Relaxed surfaces of Cr3Al2B4 (Immm)

Miller indices refer to the conventional cell with roughly a = 3.0 Å, b = 2.9 Å, c = 19.3 Å. A slab's termination, or an adsorbate's site, needn't be the most stable one. Unless it was free, the lattice is the bulk crystal's, which may come from another functional.

A (001) slab (4 Al, 8 B and 6 Cr atoms), relaxed in r2SCAN:
18
Lattice="2.9862 0 0 0 5.9236 0 0 0 22.1529" pbc="T T F"
Al 1.493 0.001 7.058
Al 1.493 2.963 7.058
Cr 0 1.482 8.668
Cr 0 4.444 8.668
B 1.493 0.001 9.3
B 1.493 2.963 9.3
B 1.493 1.482 10.212
B 1.493 4.444 10.212
Cr 0 0.001 11.076
Cr 0 2.963 11.076
B 1.493 1.482 11.941
B 1.493 4.444 11.941
B 1.493 0.001 12.853
B 1.493 2.963 12.853
Cr 0 1.482 13.485
Cr 0 4.444 13.485
Al 1.493 0.001 15.095
Al 1.493 2.963 15.095

A (001) slab with H added as an adsorbate (12 Al, 24 B, 18 Cr and 1 H atoms, net moment 1.5 μB), relaxed in r2SCAN with the first 30 atoms held:
55
Lattice="2.9862 5.9236 0 -5.9724 5.9236 0 0 0 22.1529" pbc="T T F"
Al -1.493 2.963 5.808
Al 1.493 2.963 5.808
Al -4.479 5.925 5.808
Al -1.493 5.925 5.808
Al 1.493 5.925 5.808
Al -1.493 8.887 5.808
Cr 0 1.482 7.418
Cr -2.986 4.444 7.418
Cr 0 4.444 7.418
Cr -2.986 7.406 7.418
Cr 0 7.406 7.418
Cr -2.986 10.368 7.418
B -1.493 2.963 8.05
B 1.493 2.963 8.05
B -4.479 5.925 8.05
B -1.493 5.925 8.05
B 1.493 5.925 8.05
B -1.493 8.887 8.05
B -1.493 1.482 8.962
B -4.479 4.444 8.962
B -1.493 4.444 8.962
B 1.493 4.444 8.962
B -4.479 7.406 8.962
B -1.493 7.406 8.962
Cr 0 0.001 9.826
Cr -2.986 2.963 9.826
Cr 0 2.963 9.826
Cr -2.986 5.925 9.826
Cr 0 5.925 9.826
Cr -2.986 8.887 9.826
B -1.489 1.479 10.685
B -4.484 4.447 10.685
B 1.495 4.44 10.695
B -1.49 4.45 10.688
B -4.481 7.41 10.695
B -1.497 7.399 10.688
B -1.491 2.965 11.58
B 1.493 2.963 11.619
B -4.485 5.926 11.591
B -1.493 5.925 11.609
B 1.499 5.924 11.591
B -1.496 8.885 11.58
Cr -2.986 4.444 12.227
Cr 0 7.406 12.227
Cr 0 1.49 12.251
Cr 0.004 4.445 12.251
Cr -2.99 7.404 12.251
Cr -2.986 10.36 12.251
Al -1.49 2.97 13.776
Al -4.477 5.909 13.807
Al 1.49 5.941 13.807
Al -1.496 8.879 13.776
Al -1.493 5.925 13.877
Al 1.493 2.963 13.962
H 1.493 2.963 15.564

A (001) slab with OH added as an adsorbate (12 Al, 24 B, 18 Cr, 1 H and 1 O atoms), relaxed in r2SCAN with the first 30 atoms held:
56
Lattice="2.9862 5.9236 0 -5.9724 5.9236 0 0 0 22.1529" pbc="T T F"
Al -1.493 2.963 5.808
Al 1.493 2.963 5.808
Al -4.479 5.925 5.808
Al -1.493 5.925 5.808
Al 1.493 5.925 5.808
Al -1.493 8.887 5.808
Cr 0 1.482 7.418
Cr -2.986 4.444 7.418
Cr 0 4.444 7.418
Cr -2.986 7.406 7.418
Cr 0 7.406 7.418
Cr -2.986 10.368 7.418
B -1.493 2.963 8.05
B 1.493 2.963 8.05
B -4.479 5.925 8.05
B -1.493 5.925 8.05
B 1.493 5.925 8.05
B -1.493 8.887 8.05
B -1.493 1.482 8.962
B -4.479 4.444 8.962
B -1.493 4.444 8.962
B 1.493 4.444 8.962
B -4.479 7.406 8.962
B -1.493 7.406 8.962
Cr 0 0.001 9.826
Cr -2.986 2.963 9.826
Cr 0 2.963 9.826
Cr -2.986 5.925 9.826
Cr 0 5.925 9.826
Cr -2.986 8.887 9.826
B -1.493 1.482 10.678
B -1.493 4.447 10.699
B 1.501 4.438 10.702
B -4.48 7.405 10.682
B -1.492 7.406 10.682
B -1.502 10.369 10.705
B -1.497 2.97 11.595
B -4.488 5.924 11.601
B -1.488 5.921 11.611
B 1.498 5.917 11.592
B -4.47 8.884 11.6
B -1.496 8.892 11.608
Cr -0.009 1.486 12.203
Cr -2.977 7.4 12.192
Cr 0.003 7.405 12.192
Cr 0.005 4.43 12.276
Cr -2.992 4.463 12.273
Cr -2.988 10.361 12.32
Al -1.514 2.948 13.829
Al 1.472 5.955 13.802
Al -4.486 6.025 13.87
Al -1.471 5.957 13.884
Al -4.496 8.772 13.869
Al -1.464 8.849 13.855
O -4.487 7.399 15.23
H -3.694 7.395 15.788

A (001) slab with OH added as an adsorbate (12 Al, 24 B, 18 Cr, 1 H and 1 O atoms, net moment 2 μB), relaxed in r2SCAN with the first 30 atoms held:
56
Lattice="2.9862 5.9236 0 -5.9724 5.9236 0 0 0 22.1529" pbc="T T F"
Al -1.493 2.963 5.808
Al 1.493 2.963 5.808
Al -4.479 5.925 5.808
Al -1.493 5.925 5.808
Al 1.493 5.925 5.808
Al -1.493 8.887 5.808
Cr 0 1.482 7.418
Cr -2.986 4.444 7.418
Cr 0 4.444 7.418
Cr -2.986 7.406 7.418
Cr 0 7.406 7.418
Cr -2.986 10.368 7.418
B -1.493 2.963 8.05
B 1.493 2.963 8.05
B -4.479 5.925 8.05
B -1.493 5.925 8.05
B 1.493 5.925 8.05
B -1.493 8.887 8.05
B -1.493 1.482 8.962
B -4.479 4.444 8.962
B -1.493 4.444 8.962
B 1.493 4.444 8.962
B -4.479 7.406 8.962
B -1.493 7.406 8.962
Cr 0 0.001 9.826
Cr -2.986 2.963 9.826
Cr 0 2.963 9.826
Cr -2.986 5.925 9.826
Cr 0 5.925 9.826
Cr -2.986 8.887 9.826
B -1.485 1.487 10.685
B -4.48 4.443 10.698
B -1.499 4.437 10.689
B 1.501 4.443 10.69
B -4.479 7.4 10.696
B -1.502 7.411 10.684
B -1.493 2.961 11.602
B -4.481 5.921 11.615
B -1.503 5.92 11.583
B 1.505 5.924 11.59
B -4.474 8.884 11.585
B -1.498 8.887 11.598
Cr -0.001 4.436 12.238
Cr -0.001 7.403 12.21
Cr 0.004 1.483 12.255
Cr -2.987 4.441 12.257
Cr -2.99 7.391 12.255
Cr -2.982 10.379 12.271
Al -1.471 5.931 13.789
Al 1.465 5.944 13.796
Al -1.476 8.849 13.84
Al -4.468 8.9 13.785
Al -1.526 2.946 13.863
Al -4.47 5.917 13.948
O -4.348 6.113 15.668
H -4.748 5.509 16.294
